Relaxed structures: P-3m1 Ge2As2Te5(0001) on F-43m CdS(111)A

4 cells of Ge2As2Te5(0001) on 4 of CdS(111)A, with [1-210] along [10-1]; the film is strained by +0.8% and +0.8% in the plane and −0.6% along its normal. The learned potential PET-MAD placed the film on the substrate, for up to three pairs of terminations. DFT then relaxed up to 6 Å on each side of the interface, with the rest of the substrate held and the rest of the film rigid, and the same atoms of each slab alone.

The interface (16 As, 28 Cd, 16 Ge, 28 S and 40 Te atoms), relaxed in r2SCAN+rVV10:
128
Lattice="8.2902 0 0 -4.1451 7.1795 0 0 0 69.12" pbc="T T F"
Cd 2.062 1.178 7.033
S 2.07 5.979 7.847
S 0.082 2.337 8.019
S 4.051 2.335 7.996
S -2.075 6.069 8.029
Cd 6.209 3.572 8.648
Cd 2.07 3.779 8.955
Cd 0.166 7.073 8.959
Cd 3.973 7.073 8.966
S 6.217 3.589 11.259
S 2.072 3.595 11.463
S 0.005 7.176 11.467
S 4.142 7.177 11.471
Cd 2.072 1.197 12.246
Cd 6.218 1.197 12.246
Cd 0 4.786 12.246
Cd 4.145 4.786 12.246
S 2.072 1.197 14.784
S 6.218 1.197 14.784
S 0 4.786 14.784
S 4.145 4.786 14.784
Cd 0 2.393 15.63
Cd 4.145 2.393 15.63
Cd -2.073 5.983 15.63
Cd 2.072 5.983 15.63
S 0 2.393 18.169
S 4.145 2.393 18.169
S -2.073 5.983 18.169
S 2.072 5.983 18.169
Cd 0 0 19.015
Cd 4.145 0 19.015
Cd -2.073 3.59 19.015
Cd 2.072 3.59 19.015
S 0 0 21.553
S 4.145 0 21.553
S -2.073 3.59 21.553
S 2.072 3.59 21.553
Cd 2.072 1.197 22.399
Cd 6.218 1.197 22.399
Cd 0 4.786 22.399
Cd 4.145 4.786 22.399
S 2.067 1.194 24.921
S 6.221 1.193 24.922
S 4.142 4.791 24.921
S -0.002 4.786 24.965
Cd 4.146 2.392 25.709
Cd 0.001 2.364 25.817
Cd -2.096 5.994 25.814
Cd 2.095 5.995 25.817
S -0.005 2.182 28.349
S 4.139 2.397 28.274
S -2.276 6.098 28.346
S 2.249 6.092 28.35
Cd -1.949 3.671 28.548
Cd -0.012 7.035 28.547
Cd 1.939 3.666 28.556
Te 4.136 7.158 31.587
Te 2.07 3.565 31.709
Te 6.206 3.565 31.704
Te -0.007 7.163 31.705
As 0.08 2.26 33.188
As 4.224 2.318 33.238
As -2.023 5.926 33.186
As 2.207 5.938 33.188
Te 2.052 1.181 35.036
Te 6.204 1.178 35.036
Te 4.126 4.773 35.037
Te -0.026 4.775 35.059
Ge -2.045 3.546 36.758
Ge 2.101 3.546 36.758
Ge -4.117 7.136 36.758
Ge 0.028 7.136 36.758
Te 0.03 2.349 38.524
Te 4.175 2.349 38.524
Te -2.043 5.939 38.524
Te 2.103 5.939 38.524
Ge 2.101 1.153 40.288
Ge 6.246 1.153 40.288
Ge 0.028 4.743 40.288
Ge 4.173 4.743 40.288
Te -2.043 3.546 41.978
Te 2.103 3.546 41.978
Te -4.115 7.136 41.978
Te 0.03 7.136 41.978
As 0.028 2.35 43.835
As 4.173 2.35 43.835
As -2.045 5.94 43.835
As 2.101 5.94 43.835
Te 2.102 1.153 45.353
Te 6.247 1.153 45.353
Te 0.03 4.743 45.353
Te 4.175 4.743 45.353
Te -2.043 3.545 48.479
Te 2.102 3.545 48.479
Te -4.116 7.135 48.479
Te 0.029 7.135 48.479
As 0.028 2.35 49.997
As 4.173 2.35 49.997
As -2.045 5.94 49.997
As 2.1 5.94 49.997
Te 2.102 1.152 51.854
Te 6.247 1.152 51.854
Te 0.029 4.742 51.854
Te 4.175 4.742 51.854
Ge -2.045 3.546 53.543
Ge 2.101 3.546 53.543
Ge -4.117 7.136 53.543
Ge 0.028 7.136 53.543
Te 0.03 2.349 55.309
Te 4.175 2.349 55.309
Te -2.043 5.939 55.309
Te 2.103 5.939 55.309
Ge 2.101 1.153 57.073
Ge 6.246 1.153 57.073
Ge 0.028 4.743 57.073
Ge 4.173 4.743 57.073
Te -2.041 3.55 58.758
Te 2.104 3.55 58.758
Te -4.114 7.14 58.758
Te 0.032 7.14 58.758
As 0.026 2.351 60.572
As 4.171 2.351 60.572
As -2.046 5.941 60.572
As 2.099 5.941 60.572
Te 2.103 1.154 62.119
Te 6.248 1.154 62.119
Te 0.031 4.744 62.119
Te 4.176 4.744 62.119

The strained slab of P-3m1 Ge2As2Te5(0001) alone (16 As, 16 Ge and 40 Te atoms), relaxed in r2SCAN+rVV10:
72
Lattice="8.2902 0 0 -4.1451 7.1795 0 0 0 44.8" pbc="T T F"
Te 2.039 3.578 7.165
Te 6.183 3.578 7.166
Te -0.034 7.168 7.167
Te 4.111 7.168 7.165
As 0.078 2.317 8.689
As 4.222 2.318 8.69
As -1.996 5.907 8.69
As 2.151 5.907 8.689
Te 2.023 1.192 10.531
Te 6.168 1.192 10.531
Te -0.049 4.782 10.531
Te 4.096 4.782 10.532
Ge 2.079 3.553 12.243
Ge 6.224 3.553 12.243
Ge 0.007 7.143 12.243
Ge 4.152 7.143 12.243
Te 0.009 2.355 14.009
Te 4.154 2.355 14.009
Te -2.064 5.945 14.009
Te 2.081 5.945 14.009
Ge 2.079 1.16 15.773
Ge 6.224 1.16 15.773
Ge 0.007 4.75 15.773
Ge 4.152 4.75 15.773
Te 2.081 3.552 17.463
Te 6.226 3.552 17.463
Te 0.009 7.142 17.463
Te 4.154 7.142 17.463
As 0.007 2.357 19.32
As 4.152 2.357 19.32
As -2.066 5.946 19.32
As 2.079 5.946 19.32
Te 2.081 1.159 20.837
Te 6.226 1.159 20.837
Te 0.008 4.749 20.837
Te 4.153 4.749 20.837
Te 2.08 3.552 23.964
Te 6.225 3.552 23.964
Te 0.008 7.142 23.964
Te 4.153 7.142 23.964
As 0.006 2.356 25.481
As 4.151 2.356 25.481
As -2.066 5.946 25.481
As 2.079 5.946 25.481
Te 2.081 1.159 27.339
Te 6.226 1.159 27.339
Te 0.008 4.748 27.339
Te 4.153 4.748 27.339
Ge 2.079 3.553 29.028
Ge 6.224 3.553 29.028
Ge 0.007 7.143 29.028
Ge 4.152 7.143 29.028
Te 0.009 2.355 30.793
Te 4.154 2.355 30.793
Te -2.064 5.945 30.793
Te 2.081 5.945 30.793
Ge 2.079 1.16 32.558
Ge 6.224 1.16 32.558
Ge 0.007 4.75 32.558
Ge 4.152 4.75 32.558
Te 2.083 3.557 34.243
Te 6.228 3.557 34.243
Te 0.01 7.146 34.243
Te 4.155 7.146 34.243
As 0.005 2.358 36.056
As 4.15 2.358 36.056
As -2.068 5.947 36.056
As 2.077 5.947 36.056
Te 2.082 1.16 37.604
Te 6.227 1.16 37.604
Te 0.009 4.75 37.604
Te 4.154 4.75 37.604

The interface (16 As, 28 Cd, 16 Ge, 28 S and 40 Te atoms), relaxed in r2SCAN+rVV10:
128
Lattice="8.2902 0 0 -4.1451 7.1795 0 0 0 69.12" pbc="T T F"
S 4.142 2.344 7.209
S -2.031 6.013 7.212
S 2.023 6.007 7.209
Cd 4.143 0.003 8.163
Cd 2.458 3.814 8.204
Cd 5.827 3.816 8.199
Cd 4.139 6.735 8.201
S -0.002 0.014 10.692
S 4.142 0 10.728
S -2.066 3.585 10.691
S 2.059 3.585 10.694
Cd 2.086 1.189 11.534
Cd 6.199 1.188 11.533
Cd -0.005 4.804 11.534
Cd 4.142 4.788 11.552
S 2.072 1.197 14.075
S 6.218 1.197 14.075
S 0 4.786 14.075
S 4.145 4.786 14.075
Cd 0 2.393 14.921
Cd 4.145 2.393 14.921
Cd -2.073 5.983 14.921
Cd 2.072 5.983 14.921
S 0 2.393 17.46
S 4.145 2.393 17.46
S -2.073 5.983 17.46
S 2.072 5.983 17.46
Cd 0 0 18.306
Cd 4.145 0 18.306
Cd -2.073 3.59 18.306
Cd 2.072 3.59 18.306
S 0 0 20.844
S 4.145 0 20.844
S -2.073 3.59 20.844
S 2.072 3.59 20.844
Cd 2.072 1.197 21.69
Cd 6.218 1.197 21.69
Cd 0 4.786 21.69
Cd 4.145 4.786 21.69
S 2.072 1.197 24.228
S 6.218 1.197 24.228
S 0 4.786 24.228
S 4.145 4.786 24.228
Cd 4.146 2.374 24.996
Cd -2.055 5.992 24.998
Cd 2.059 5.991 25.002
Cd 0.002 2.392 25.222
S 4.13 2.293 27.503
S -1.998 6.04 27.505
S 1.978 6.034 27.513
S -0.012 2.396 27.838
Cd 2.201 3.67 28.438
Cd 6.076 3.667 28.415
Cd 4.135 7.02 28.439
Cd 4.135 0.002 28.476
S 4.171 4.761 29.912
Te 0.03 7.144 31.506
Te 0.037 0.07 31.605
Te 2.013 3.494 31.606
Te -1.946 3.497 31.651
As 0.052 2.343 33.093
As 2.186 5.899 33.097
As 4.255 2.289 33.173
As -1.946 5.905 33.175
Te 4.164 4.757 34.88
Te 2.127 1.147 35.009
Te 6.192 1.152 34.992
Te 0.009 4.803 34.993
Ge -2.011 3.535 36.686
Ge 2.134 3.535 36.686
Ge -4.083 7.125 36.686
Ge 0.062 7.125 36.686
Te 0.064 2.337 38.452
Te 4.209 2.337 38.452
Te -2.009 5.927 38.452
Te 2.136 5.927 38.452
Ge 2.134 1.142 40.216
Ge 6.279 1.142 40.216
Ge 0.062 4.731 40.216
Ge 4.207 4.731 40.216
Te -2.009 3.534 41.906
Te 2.136 3.534 41.906
Te -4.081 7.124 41.906
Te 0.064 7.124 41.906
As 0.062 2.338 43.763
As 4.207 2.338 43.763
As -2.011 5.928 43.763
As 2.134 5.928 43.763
Te 2.136 1.141 45.281
Te 6.281 1.141 45.281
Te 0.063 4.731 45.281
Te 4.208 4.731 45.281
Te -2.01 3.534 48.407
Te 2.135 3.534 48.407
Te -4.082 7.124 48.407
Te 0.063 7.124 48.407
As 0.061 2.338 49.925
As 4.206 2.338 49.925
As -2.011 5.928 49.925
As 2.134 5.928 49.925
Te 2.136 1.141 51.782
Te 6.281 1.141 51.782
Te 0.063 4.73 51.782
Te 4.208 4.73 51.782
Ge -2.011 3.535 53.471
Ge 2.134 3.535 53.471
Ge -4.083 7.125 53.471
Ge 0.062 7.125 53.471
Te 0.064 2.337 55.237
Te 4.209 2.337 55.237
Te -2.009 5.927 55.237
Te 2.136 5.927 55.237
Ge 2.134 1.142 57.001
Ge 6.279 1.142 57.001
Ge 0.062 4.731 57.001
Ge 4.207 4.731 57.001
Te -2.007 3.538 58.686
Te 2.138 3.538 58.686
Te -4.08 7.128 58.686
Te 0.065 7.128 58.686
As 0.06 2.34 60.499
As 4.205 2.34 60.499
As -2.013 5.929 60.499
As 2.132 5.929 60.499
Te 2.137 1.142 62.047
Te 6.282 1.142 62.047
Te 0.064 4.732 62.047
Te 4.209 4.732 62.047
